Relaxed surfaces of MgHg2Se3 (Imm2)

Miller indices refer to the conventional cell with roughly a = 4.3 Å, b = 12.9 Å, c = 6.1 Å. A slab's termination, or an adsorbate's site, needn't be the most stable one. Unless it was free, the lattice is the bulk crystal's, which may come from another functional.

A (010) slab (4 Hg, 2 Mg and 6 Se atoms), relaxed in r2SCAN:
12
Lattice="4.3351 0 0 0 6.0761 0 0 0 25.0631" pbc="T T F"
Se 2.168 4.531 7.032
Hg 0 5.74 7.771
Mg 2.168 3.124 9.172
Se 0 1.747 9.375
Se 2.168 4.639 11.311
Hg 0 0.131 11.567
Hg 2.168 3.169 13.496
Se 0 1.601 13.752
Se 2.168 4.785 15.688
Mg 0 0.086 15.891
Hg 2.168 2.702 17.293
Se 0 1.493 18.031

A (130) slab (20 Hg, 10 Mg and 30 Se atoms), relaxed in r2SCAN:
60
Lattice="6.0761 0 0 0 18.339 0 0 0 29.6248" pbc="T T F"
Hg 6.032 15.329 8.427
Se 1.299 4.741 8.531
Hg 0.047 9.162 8.488
Se 4.816 1.345 8.624
Se 4.362 13.536 8.565
Se 4.365 7.475 8.721
Se 1.827 10.842 8.654
Se 1.653 17.077 8.686
Hg 3.03 3.031 9.057
Mg 6.061 3.115 9.952
Hg 3.008 15.275 10.149
Mg 3.086 9.175 10.23
Hg 0.064 12.255 10.167
Hg 0.049 6.303 10.443
Mg 0.005 18.249 10.37
Se 1.491 1.606 11.621
Se 4.549 4.463 11.673
Se 4.607 10.646 11.714
Se 1.498 13.8 11.819
Se 4.617 16.711 11.8
Se 1.717 7.729 11.873
Hg 3.057 0.018 13.202
Mg 3.121 6.006 13.182
Hg 3.112 12.215 13.243
Mg 6.051 15.231 13.328
Hg 0.014 3.005 13.392
Hg 0.041 9.231 13.399
Se 4.59 7.491 14.716
Se 1.462 16.792 14.734
Se 1.657 4.593 14.77
Se 4.5 1.494 14.89
Se 1.552 10.794 14.909
Se 4.695 13.693 14.854
Hg 3.079 9.055 16.226
Hg 3.052 15.281 16.233
Mg 3.013 3.055 16.296
Hg 0.074 6.071 16.382
Mg 0.083 12.279 16.443
Hg 0.019 18.268 16.423
Se 1.579 1.574 17.825
Se 4.536 4.485 17.806
Se 4.755 10.557 17.752
Se 1.569 7.64 17.911
Se 1.511 13.823 17.952
Se 4.529 16.68 18.004
Hg 3.087 11.983 19.181
Mg 3.043 0.037 19.255
Mg 0.048 9.111 19.395
Hg 6.046 3.011 19.476
Hg 3.102 6.031 19.458
Mg 3.023 15.171 19.672
Hg 6.068 15.255 20.568
Se 4.691 1.209 20.939
Se 1.327 10.811 20.904
Se 4.865 7.444 20.97
Se 1.778 16.94 21.001
Se 1.324 4.75 21.06
Hg 3.085 9.123 21.137
Se 4.337 13.545 21.094
Hg 2.994 2.956 21.198

A (132) slab (10 Hg, 5 Mg and 15 Se atoms), relaxed in r2SCAN with the first 6 atoms held:
30
Lattice="7.4648 0 0 -0.0446 10.5872 0 0 0 23.071" pbc="T T F"
Hg 2.446 3.51 11.525
Se 2.416 6.183 11.469
Hg 4.947 7.039 11.541
Se 4.993 9.713 11.529
Mg 7.419 10.585 11.511
Se 7.401 2.572 11.602
Se 7.445 2.652 7.006
Se 4.84 9.68 6.969
Se 2.271 6.145 7.163
Hg 7.123 0.17 7.717
Mg 2.149 3.708 7.764
Hg 4.545 7.21 7.754
Hg 3.761 10.48 9.244
Hg 6.313 3.428 9.251
Mg 1.212 7.045 9.307
Se 3.742 2.59 9.356
Se 6.273 6.12 9.402
Se 1.199 9.621 9.471
Se 1.191 9.71 13.593
Se 3.807 2.62 13.66
Mg 6.226 3.523 13.727
Se 6.218 6.096 13.716
Hg 1.311 7.033 13.809
Hg 3.744 10.512 13.844
Hg 7.078 0.284 15.306
Hg 2.125 3.784 15.296
Mg 4.656 7.258 15.302
Se 7.301 2.776 15.947
Se 2.456 6.263 16.041
Se 4.858 9.653 16.064

A (100) slab (10 Hg, 5 Mg and 15 Se atoms), relaxed in r2SCAN:
30
Lattice="6.0761 0 0 0 12.9299 0 0 0 22.9901" pbc="T T F"
Se 1.511 2.095 6.93
Se 1.511 10.835 6.93
Se 1.68 6.465 7.065
Mg 0.316 0 7.668
Hg 0.384 4.32 7.695
Hg 0.384 8.61 7.695
Hg 2.875 2.129 9.179
Hg 2.875 10.801 9.179
Se 4.425 4.332 9.35
Mg 2.97 6.465 9.29
Se 4.425 8.598 9.35
Se 4.544 0 9.367
Mg 5.963 0 11.495
Se 1.452 2.07 11.495
Hg 6.038 4.291 11.495
Se 1.571 6.465 11.495
Hg 6.038 8.638 11.495
Se 1.452 10.86 11.495
Se 4.544 0 13.624
Se 4.425 4.332 13.64
Se 4.425 8.598 13.64
Mg 2.97 6.465 13.701
Hg 2.875 2.129 13.811
Hg 2.875 10.801 13.811
Mg 0.316 0 15.322
Hg 0.384 4.32 15.295
Hg 0.384 8.61 15.295
Se 1.68 6.465 15.925
Se 1.511 2.095 16.06
Se 1.511 10.835 16.06
